Relaxed crystal structures

VRh4Pt4 (I4/mmm), relaxed in r2SCAN:
{"group": "I4/mmm", "cell": {"a": 8.198, "c": 3.819}, "sites": [["V", "2a", 0, 0, 0], ["Rh", "8h", 0.3411, 0.3411, 0], ["Pt", "8i", 0.3251, 0, 0]]}

VW8 (I4/mmm), relaxed in r2SCAN:
{"group": "I4/mmm", "cell": {"a": 9.446, "c": 3.153}, "sites": [["V", "2a", 0, 0, 0], ["W", "8h", 0.3347, 0.3347, 0], ["W", "8i", 0.332, 0, 0]]}

VW4Re4 (I4/mmm), relaxed in r2SCAN:
{"group": "I4/mmm", "cell": {"a": 9.342, "c": 3.114}, "sites": [["V", "2a", 0, 0, 0], ["Re", "8h", 0.3378, 0.3378, 0], ["W", "8i", 0.3321, 0, 0]]}

VW6Os (I4/mmm), relaxed in r2SCAN:
{"group": "I4/mmm", "cell": {"a": 6.259, "c": 6.275}, "sites": [["V", "2a", 0, 0, 0], ["Os", "2b", 0, 0, 0.5], ["W", "4c", 0, 0.5, 0], ["W", "8f", 0.25, 0.25, 0.25]]}

VOs8 (I4/mmm), relaxed in r2SCAN:
{"group": "I4/mmm", "cell": {"a": 8.133, "c": 3.812}, "sites": [["V", "2a", 0, 0, 0], ["Os", "8h", 0.332, 0.332, 0], ["Os", "8i", 0.3336, 0, 0]]}

VW9 (I4/mmm), relaxed in r2SCAN:
{"group": "I4/mmm", "cell": {"a": 4.456, "c": 31.517}, "sites": [["V", "4e", 0, 0, 0.0997], ["W", "2a", 0, 0, 0], ["W", "2b", 0, 0, 0.5], ["W", "4e", 0, 0, 0.1992], ["W", "4e", 0, 0, 0.3003], ["W", "4e", 0, 0, 0.4002], ["W", "8g", 0, 0.5, 0.0504], ["W", "8g", 0, 0.5, 0.1491], ["W", "4d", 0, 0.5, 0.25]]}

VW8Os (I4/mmm), relaxed in r2SCAN:
{"group": "I4/mmm", "cell": {"a": 4.438, "c": 31.4}, "sites": [["V", "4d", 0, 0.5, 0.25], ["Os", "4e", 0, 0, 0.2035], ["W", "2a", 0, 0, 0], ["W", "2b", 0, 0, 0.5], ["W", "4e", 0, 0, 0.1017], ["W", "4e", 0, 0, 0.2977], ["W", "4e", 0, 0, 0.3985], ["W", "8g", 0, 0.5, 0.0508], ["W", "8g", 0, 0.5, 0.1522]]}
